Relaxed structures from a DFT study of HCl adsorbed on fluorinated wurtzite ZnO(10-10), with 11.9 F per nm²

They can include metastable forms and reference structures, such as a clean host or a free molecule. Learned potentials proposed many of the starting structures, and made any amorphous part.

A slab (ClF32HO48Zn64), relaxed in r2SCAN+rVV10 with the first 72 atoms held:
146
Lattice="12.9027 0 0 0 10.3924 0 0 0 30" pbc="T T F"
F 0.228 5.084 5
F 6.679 5.086 5.002
F 0.231 10.291 5
F 6.679 10.28 5.001
F 3.348 4.795 5.56
F 9.8 4.792 5.567
F 3.35 9.99 5.565
F 9.803 9.985 5.575
Zn 5.143 0.086 6.165
Zn 11.598 0.092 6.163
Zn 5.142 5.278 6.165
Zn 11.596 5.282 6.166
Zn 1.609 5.006 6.352
Zn 8.059 5.004 6.354
Zn 1.609 10.204 6.354
Zn 8.057 10.197 6.355
O 4.894 1.881 6.752
O 11.345 1.885 6.753
O 4.891 7.072 6.755
O 11.343 7.074 6.755
F 1.657 1.815 6.924
F 8.106 1.809 6.923
F 1.655 7.01 6.924
F 8.105 7.008 6.924
Zn 6.365 2.623 7.646
Zn 12.816 2.628 7.646
O 0.067 4.546 7.565
O 6.515 4.541 7.564
Zn 6.362 7.818 7.645
Zn 12.815 7.821 7.645
O 0.065 9.74 7.562
O 6.511 9.736 7.564
Zn 3.394 2.386 7.68
Zn 9.843 2.387 7.68
Zn 3.392 7.582 7.68
Zn 9.842 7.583 7.68
F 2.96 4.326 7.984
F 9.396 4.321 7.989
F 2.952 9.521 7.987
F 9.393 9.515 7.994
Zn 0.012 5.168 9.414
Zn 6.463 5.165 9.413
Zn 0.011 10.362 9.412
Zn 6.462 10.361 9.413
O 0.015 1.943 9.505
O 6.466 1.941 9.506
O 0.015 7.141 9.506
O 6.466 7.138 9.506
O 3.229 1.921 9.574
O 9.68 1.92 9.573
O 3.228 7.118 9.574
O 9.68 7.115 9.574
Zn 3.212 5.186 9.766
Zn 9.664 5.185 9.766
Zn 3.213 10.382 9.767
Zn 9.664 10.382 9.767
Zn 1.595 2.583 10.441
Zn 4.875 2.57 10.447
Zn 8.046 2.583 10.441
Zn 11.327 2.569 10.447
Zn 1.595 7.781 10.441
Zn 4.876 7.765 10.447
Zn 8.047 7.78 10.441
Zn 11.326 7.766 10.447
O 1.552 4.545 10.519
O 4.884 4.542 10.481
O 8.002 4.544 10.52
O 11.336 4.541 10.481
O 1.551 9.742 10.519
O 4.884 9.737 10.481
O 8.002 9.741 10.52
O 11.336 9.738 10.481
O 11.325 1.945 12.335
O 1.544 1.954 12.306
O 4.885 1.972 12.34
O 7.995 1.961 12.316
Zn 11.364 5.184 12.34
O 1.621 7.136 12.298
O 4.931 7.149 12.31
O 8.049 7.167 12.328
O 11.366 7.153 12.348
Zn 4.9 10.389 12.327
Zn 11.327 10.363 12.344
Zn 1.54 5.178 12.391
Zn 4.885 5.183 12.357
Zn 8 5.206 12.371
Zn 1.544 10.378 12.381
Zn 8.006 10.384 12.372
Zn 3.205 2.617 13.048
Zn 9.659 2.619 13.027
Zn 3.259 7.789 13.082
Zn 9.7 7.753 13.138
O 3.234 9.738 13.15
O 3.214 4.553 13.231
O 9.688 4.559 13.218
O 9.668 9.714 13.239
O 12.866 9.717 13.328
O 6.445 9.758 13.327
Zn 0.008 2.553 13.415
Zn 6.451 2.602 13.419
O 12.875 4.527 13.375
O 6.455 4.57 13.352
Zn 0.077 7.749 13.402
Zn 6.473 7.784 13.404
F 3.006 1.79 14.833
F 9.462 1.86 14.854
F 3.598 6.987 14.859
F 9.625 6.966 14.983
Zn 3.401 10.23 15.032
Zn 3.347 5.007 15.134
Zn 9.786 5.009 15.089
Zn 9.736 10.235 15.078
Zn 6.251 0.072 15.167
O 0.061 1.863 15.223
Zn 6.33 5.268 15.215
Zn 12.831 5.261 15.23
O 0.381 7.078 15.155
O 6.556 7.173 15.24
Zn 12.817 10.299 15.199
O 6.457 1.984 15.266
F 1.689 9.595 15.648
F 1.636 4.359 15.893
F 8.109 4.435 15.923
F 8.009 9.79 15.894
O 11.299 4.268 16.035
O 4.854 4.51 16.082
O 4.816 9.668 16.054
O 11.188 10.195 16.236
Zn 1.507 2.388 16.493
Zn 7.953 2.425 16.493
Zn 4.81 7.819 16.537
Zn 11.445 2.039 16.57
Zn 7.769 7.822 16.591
Zn 5.037 2.716 16.669
Zn 1.244 7.752 16.732
H 11.302 4.668 16.928
F 3.243 2.229 17.285
F 9.664 2.222 17.328
F 3.027 7.409 17.302
Zn 11.307 8.563 17.336
F 9.401 8.113 17.482
F 0.26 9.142 17.679
F 0.034 2.415 17.77
F 6.566 2.503 17.84
F 6.274 7.646 17.806
Cl 12.089 6.491 17.962

A slab (ClF32HO48Zn64), relaxed in r2SCAN+rVV10 with the first 72 atoms held:
146
Lattice="12.9027 0 0 0 10.3924 0 0 0 30" pbc="T T F"
F 0.228 5.084 5
F 6.679 5.086 5.002
F 0.231 10.291 5
F 6.679 10.28 5.001
F 3.348 4.795 5.56
F 9.8 4.792 5.567
F 3.35 9.99 5.565
F 9.803 9.985 5.575
Zn 5.143 0.086 6.165
Zn 11.598 0.092 6.163
Zn 5.142 5.278 6.165
Zn 11.596 5.282 6.166
Zn 1.609 5.006 6.352
Zn 8.059 5.004 6.354
Zn 1.609 10.204 6.354
Zn 8.057 10.197 6.355
O 4.894 1.881 6.752
O 11.345 1.885 6.753
O 4.891 7.072 6.755
O 11.343 7.074 6.755
F 1.657 1.815 6.924
F 8.106 1.809 6.923
F 1.655 7.01 6.924
F 8.105 7.008 6.924
Zn 6.365 2.623 7.646
Zn 12.816 2.628 7.646
O 0.067 4.546 7.565
O 6.515 4.541 7.564
Zn 6.362 7.818 7.645
Zn 12.815 7.821 7.645
O 0.065 9.74 7.562
O 6.511 9.736 7.564
Zn 3.394 2.386 7.68
Zn 9.843 2.387 7.68
Zn 3.392 7.582 7.68
Zn 9.842 7.583 7.68
F 2.96 4.326 7.984
F 9.396 4.321 7.989
F 2.952 9.521 7.987
F 9.393 9.515 7.994
Zn 0.012 5.168 9.414
Zn 6.463 5.165 9.413
Zn 0.011 10.362 9.412
Zn 6.462 10.361 9.413
O 0.015 1.943 9.505
O 6.466 1.941 9.506
O 0.015 7.141 9.506
O 6.466 7.138 9.506
O 3.229 1.921 9.574
O 9.68 1.92 9.573
O 3.228 7.118 9.574
O 9.68 7.115 9.574
Zn 3.212 5.186 9.766
Zn 9.664 5.185 9.766
Zn 3.213 10.382 9.767
Zn 9.664 10.382 9.767
Zn 1.595 2.583 10.441
Zn 4.875 2.57 10.447
Zn 8.046 2.583 10.441
Zn 11.327 2.569 10.447
Zn 1.595 7.781 10.441
Zn 4.876 7.765 10.447
Zn 8.047 7.78 10.441
Zn 11.326 7.766 10.447
O 1.552 4.545 10.519
O 4.884 4.542 10.481
O 8.002 4.544 10.52
O 11.336 4.541 10.481
O 1.551 9.742 10.519
O 4.884 9.737 10.481
O 8.002 9.741 10.52
O 11.336 9.738 10.481
O 1.613 1.946 12.305
O 4.932 1.955 12.311
O 8.049 1.965 12.326
Zn 4.894 5.184 12.334
Zn 11.33 5.167 12.348
O 11.325 7.144 12.334
O 1.537 7.155 12.306
O 4.881 7.162 12.343
O 7.991 7.161 12.316
Zn 11.369 10.38 12.34
Zn 8.002 0.005 12.369
O 11.376 1.958 12.354
Zn 1.545 5.187 12.38
Zn 8.001 5.193 12.37
Zn 1.546 10.379 12.387
Zn 4.892 10.382 12.354
Zn 3.202 7.817 13.038
Zn 9.657 7.797 13.041
Zn 3.258 2.59 13.082
Zn 9.703 2.574 13.116
O 3.226 4.539 13.165
O 9.661 4.527 13.219
O 9.691 9.742 13.208
O 3.22 9.751 13.224
O 12.876 4.542 13.336
O 6.445 4.556 13.327
Zn 0.076 2.577 13.42
Zn 6.478 2.583 13.408
Zn 0.002 7.744 13.418
Zn 6.449 7.794 13.42
O 12.884 9.723 13.373
O 6.456 9.762 13.35
F 2.933 6.985 14.818
F 3.582 1.78 14.856
F 9.471 7.002 14.858
F 9.61 1.793 14.959
Zn 3.379 5.038 15.046
Zn 9.737 4.972 15.092
Zn 3.374 10.191 15.13
Zn 9.771 10.243 15.061
Zn 6.337 0.062 15.215
Zn 12.888 0.092 15.205
O 0.396 1.918 15.184
O 6.545 1.968 15.245
Zn 12.756 5.11 15.225
Zn 6.264 5.254 15.171
O 0.006 7.073 15.245
O 6.484 7.166 15.262
F 1.662 4.513 15.758
F 8.004 4.56 15.924
F 1.657 9.533 15.861
F 8.122 9.618 15.906
O 4.811 4.471 16.038
O 11.303 9.573 16.026
O 4.871 9.681 16.084
O 11.187 4.67 16.172
Zn 4.828 2.624 16.527
Zn 1.556 7.557 16.47
Zn 8.006 7.604 16.468
Zn 7.763 2.587 16.615
Zn 11.505 7.553 16.566
Zn 1.3 2.607 16.728
Zn 5.091 7.896 16.681
H 11.337 10.068 16.889
F 3.062 2.211 17.304
Zn 11.317 3.141 17.312
F 3.3 7.372 17.259
F 9.739 7.45 17.303
F 9.383 2.736 17.525
F 6.259 2.439 17.82
F 0.245 3.792 17.796
F 0.12 7.726 17.766
F 6.637 7.685 17.831
Cl 12.067 1.126 18.053
